Relaxed surfaces of Ni3N (P6322)

Miller indices refer to the conventional cell with roughly a = 4.6 Å, c = 4.2 Å. A slab's termination, or an adsorbate's site, needn't be the most stable one. Unless it was free, the lattice is the bulk crystal's, which may come from another functional.

A (21-32) slab (18 N and 54 Ni atoms), relaxed in r2SCAN with the first 28 atoms held:
72
Lattice="6.2352 0 0 0.4745 10.0701 0 0 0 25.1828" pbc="T T F"
Ni 4.696 7.586 10.642
Ni 2.704 9.255 10.658
N 4.312 4.397 10.857
Ni 3.907 1.21 11.044
Ni 6.395 9.583 11.076
N 5.752 1.36 11.264
Ni 1.363 1.538 11.463
Ni 5.606 3.207 11.479
Ni 3.018 3.51 11.865
Ni 1.026 5.179 11.881
N 2.635 0.322 12.079
Ni 4.718 5.507 12.299
Ni 2.704 7.204 12.267
N 4.549 7.355 12.487
Ni 6.395 7.533 12.685
Ni 4.403 9.202 12.701
Ni 5.584 1.104 13.103
Ni 1.815 9.505 13.088
N 1.432 6.316 13.302
Ni 3.04 1.432 13.522
Ni 1.026 3.129 13.49
N 2.872 3.28 13.71
Ni 4.718 3.457 13.908
Ni 2.726 5.126 13.924
Ni 6.373 5.429 14.31
Ni 4.381 7.098 14.326
N 5.99 2.241 14.525
Ni 6.059 9.124 14.713
Ni 0.274 1.18 7.249
N 4.132 3.66 7.508
Ni 4.272 1.869 7.593
Ni 2.318 3.492 7.561
Ni 5.948 3.727 7.808
Ni 3.951 5.373 7.967
N 0.985 2.456 8.256
Ni 1.411 5.705 8.285
Ni 5.556 7.173 8.339
Ni 3.074 7.628 8.708
Ni 1.101 9.323 8.665
N 2.918 9.429 8.787
Ni 2.276 1.2 8.856
Ni 4.728 9.685 8.885
Ni 5.895 1.597 9.469
Ni 3.897 3.263 9.486
N 5.974 8.459 9.526
Ni 1.351 3.556 9.846
Ni 5.61 5.264 9.856
N 1.219 5.418 10.039
Ni 3.059 5.638 10.237
Ni 1.048 7.293 10.241
Ni 1.817 7.43 14.725
N 1.665 9.282 14.936
Ni 1.051 1.059 15.14
Ni 3.51 9.492 15.153
Ni 4.696 1.349 15.525
Ni 2.72 3.022 15.507
N 4.754 8.211 15.826
Ni 6.344 3.42 15.948
Ni 4.403 5.096 16.119
N 6.252 5.248 16.182
Ni 6.076 7.046 16.31
Ni 1.841 5.364 16.387
Ni 3.383 7.346 16.58
Ni 1.522 8.962 16.774
N 3.089 4.17 17.011
Ni 5.216 9.434 17.072
Ni 2.721 0.918 17.333
Ni 4.328 2.907 17.425
N 4.592 1.132 17.463
Ni 0.188 1.252 17.544
Ni 1.774 3.158 17.664
N 1.361 0.068 18.02

A (21-32) slab (18 N and 54 Ni atoms), relaxed in r2SCAN with the first 27 atoms held:
72
Lattice="6.2352 0 0 0.4745 10.0701 0 0 0 24.7964" pbc="T T F"
N 2.635 0.322 10.47
Ni 4.718 5.507 10.69
Ni 2.704 7.204 10.658
N 4.549 7.355 10.878
Ni 6.395 7.533 11.076
Ni 4.403 9.202 11.092
Ni 5.584 1.104 11.494
Ni 1.815 9.505 11.479
N 1.432 6.316 11.693
Ni 3.04 1.432 11.913
Ni 1.026 3.129 11.881
N 2.872 3.28 12.101
Ni 4.718 3.457 12.299
Ni 2.726 5.126 12.315
Ni 6.373 5.429 12.701
Ni 4.381 7.098 12.717
N 5.99 2.241 12.916
Ni 1.837 7.427 13.135
Ni 6.059 9.124 13.103
N 1.669 9.274 13.323
Ni 1.048 1.051 13.538
Ni 3.515 9.452 13.522
Ni 4.696 1.354 13.924
Ni 2.704 3.023 13.94
N 4.787 8.236 14.138
Ni 4.381 5.048 14.326
Ni 0.16 3.351 14.358
N 2.936 9.618 7.136
Ni 1.11 9.472 7.215
Ni 3.076 7.832 7.309
Ni 4.745 9.702 7.47
Ni 2.275 1.269 7.59
Ni 5.975 1.634 7.906
Ni 3.855 3.093 7.971
N 6.017 8.506 7.989
Ni 1.384 3.563 8.313
Ni 5.629 5.257 8.311
N 1.205 5.369 8.366
Ni 1.015 7.204 8.443
Ni 3.001 5.607 8.568
Ni 4.766 7.583 9.017
N 4.277 4.394 9.139
Ni 2.698 9.247 9.127
Ni 3.934 1.201 9.482
Ni 6.391 9.57 9.497
N 5.781 1.374 9.664
Ni 1.393 1.58 9.852
Ni 5.603 3.226 9.861
Ni 3.018 3.547 10.283
Ni 1.024 5.198 10.257
N 6.226 5.202 14.548
Ni 1.834 5.42 14.766
Ni 6.08 7.046 14.757
Ni 3.484 7.361 15.146
Ni 1.523 9.024 15.136
N 3.087 4.169 15.445
Ni 5.186 9.361 15.509
Ni 2.691 1.047 15.676
N 4.566 1.199 15.865
Ni 0.187 1.335 16.01
Ni 4.401 3.013 15.966
Ni 1.729 3.301 16.213
Ni 6.093 4.932 16.397
N 1.413 0.102 16.602
Ni 3.559 5.403 16.69
Ni 1.527 6.969 16.928
N 3.388 7.173 17.077
Ni 3.154 8.965 17.086
Ni 5.22 7.329 17.204
Ni 0.579 9.237 17.354
Ni 4.412 0.547 17.503
N 6.4 6.124 17.628

A (10-11) slab (8 N and 24 Ni atoms), relaxed in r2SCAN with the first 14 atoms held:
32
Lattice="4.5737 0 0 2.2868 5.8007 0 0 0 25.0601" pbc="T T F"
Ni 5.326 5.534 10.379
Ni 3.821 2.206 10.836
N 4.574 0.519 11.089
Ni 3.069 4.644 11.331
N 2.287 2.969 11.572
Ni 1.534 1.281 11.825
Ni 5.326 3.754 12.283
Ni 3.792 0.392 12.778
Ni 3.039 2.829 13.272
Ni 3.821 5.302 13.73
N 4.574 3.615 13.983
Ni 0.782 1.94 14.224
N 4.574 0.264 14.466
Ni 6.108 4.377 14.719
Ni 1.268 0.114 7.178
Ni 5.388 2.375 7.687
Ni 6.147 4.831 8.022
N 2.311 3.173 8.171
Ni 3.141 1.538 8.354
N 4.614 5.658 8.566
Ni 3.846 3.951 8.805
Ni 0.778 0.651 9.447
Ni 1.535 3.107 9.899
Ni 3.007 1.031 15.171
Ni 3.782 3.468 15.626
Ni 0.747 0.188 16.173
Ni 1.467 2.573 16.785
N 2.275 0.905 16.907
Ni 5.296 5.029 17.107
N 4.524 3.39 17.407
Ni 3.761 1.737 17.458
Ni 2.984 4.194 17.752

A (20-21) slab (12 N and 36 Ni atoms), relaxed in r2SCAN with the first 18 atoms held:
48
Lattice="4.5737 0 0 2.2868 9.3556 0 0 0 24.4618" pbc="T T F"
Ni 1.534 2.714 10.295
Ni 0.782 0.243 10.578
Ni 3.821 7.127 10.862
Ni 3.039 4.634 11.192
N 2.287 8.08 11.326
Ni 3.792 2.162 11.476
N 4.574 5.601 11.625
Ni 5.326 9.047 11.759
Ni 6.108 6.553 12.089
Ni 5.356 4.082 12.373
Ni 1.534 1.611 12.656
Ni 3.039 8.473 12.986
N 4.574 2.563 13.12
Ni 3.792 6.002 13.27
N 2.287 0.085 13.419
Ni 3.039 3.53 13.553
Ni 3.821 1.037 13.883
Ni 5.356 7.921 14.167
Ni 3.026 1.916 7.252
Ni 6.033 8.789 7.476
N 2.235 0.415 7.694
Ni 5.374 6.253 7.836
Ni 1.468 3.805 7.984
N 2.255 7.25 8.003
Ni 0.75 1.369 8.18
Ni 3.776 8.197 8.356
Ni 3.106 5.771 8.718
Ni 3.832 3.297 9.048
Ni 3.001 0.78 9.446
N 2.32 4.259 9.474
Ni 6.075 7.686 9.704
N 4.56 1.753 9.831
Ni 5.337 5.196 9.999
Ni 1.553 5.454 14.458
Ni 0.758 2.954 14.74
N 4.569 6.405 14.943
Ni 1.509 0.482 15.036
N 2.315 3.926 15.289
Ni 3.019 7.353 15.364
Ni 3.829 4.879 15.651
Ni 3.097 2.413 16.029
Ni 6.072 9.347 16.37
Ni 5.421 6.831 16.518
Ni 1.346 4.299 16.723
N 2.266 0.93 16.752
Ni 0.788 1.893 16.913
N 2.25 7.814 16.983
Ni 3.742 8.735 17.249

A (10-10) slab (6 N and 18 Ni atoms), relaxed in r2SCAN:
24
Lattice="4.2379 0 0 0 4.5737 0 0 0 24.5424" pbc="T T F"
N 3.178 0 7.059
Ni 2.235 1.482 7.186
Ni 4.122 3.091 7.186
Ni 0.077 0.828 8.215
Ni 2.042 3.746 8.215
N 1.059 0 9.597
Ni 2.135 1.525 9.64
Ni 4.222 3.049 9.64
Ni 0.005 0.752 10.94
Ni 2.114 3.821 10.94
N 3.178 2.287 10.975
Ni 2.119 1.49 12.271
Ni 0 3.083 12.271
Ni 4.233 0.752 13.603
N 1.059 2.287 13.567
Ni 2.124 3.821 13.603
N 3.178 0 14.946
Ni 2.103 1.525 14.902
Ni 0.016 3.049 14.902
Ni 4.161 0.828 16.328
Ni 2.196 3.746 16.328
Ni 2.003 1.482 17.356
Ni 0.116 3.091 17.356
N 1.059 0 17.483

A (21-31) slab (16 N and 48 Ni atoms), relaxed in r2SCAN with the first 24 atoms held:
64
Lattice="6.2352 0 0 -2.1519 8.7226 0 0 0 25.1735" pbc="T T F"
Ni 1.518 5.877 10.624
Ni 0.651 3.403 10.884
N 5.041 3.648 10.99
Ni 3.195 3.877 11.126
N -1.432 7.017 11.225
Ni 2.307 1.445 11.349
Ni 4.894 1.882 11.572
Ni 1.854 8.173 11.795
Ni -1.837 8.646 12.036
Ni 3.531 6.173 12.296
N 1.686 6.417 12.401
Ni -0.16 6.646 12.537
N 3.6 1.064 12.636
Ni 5.187 4.214 12.76
Ni 1.539 4.652 12.983
Ni 0.651 2.22 13.206
Ni 3.195 2.693 13.448
Ni 2.329 0.22 13.707
N 0.483 0.464 13.813
Ni 4.872 0.693 13.949
N 0.246 3.833 14.048
Ni 1.832 6.984 14.172
Ni -1.815 7.421 14.395
Ni 3.531 4.989 14.618
N 0.225 7.47 7.177
Ni 3.834 1.944 7.334
Ni 0.395 2.282 7.559
Ni 3.571 8.538 7.733
Ni 2.027 0.331 7.8
Ni -0.972 6.577 8.068
N 3.429 6.762 8.116
Ni 1.57 6.963 8.17
N 5.239 1.497 8.288
Ni 0.584 4.611 8.595
Ni 3.225 5.062 8.736
Ni 2.295 2.637 9.015
Ni 4.898 3.14 9.216
Ni 4.011 0.598 9.478
N 2.162 0.866 9.589
Ni 0.31 1.09 9.759
N 1.915 4.268 9.757
Ni 3.496 7.363 9.935
Ni -0.135 7.827 10.168
Ni -1.038 5.407 10.386
Ni -0.161 5.476 14.86
Ni 5.221 2.983 15.109
N 3.376 3.234 15.226
Ni 1.534 3.469 15.317
Ni 0.63 1.011 15.546
N 3.118 6.617 15.526
Ni 3.218 1.447 15.762
Ni 0.157 7.7 16.195
Ni 2.693 8.215 16.355
Ni 1.834 5.725 16.494
N 0.025 5.922 16.712
Ni 4.443 6.149 16.714
N 1.916 0.679 16.936
Ni 3.562 3.742 16.934
Ni -0.133 4.184 17.09
Ni 5.231 1.908 17.329
Ni 1.479 2.375 17.459
Ni -1.614 8.679 17.869
N 5.053 0.283 18.034
Ni 3.306 0.508 18.067
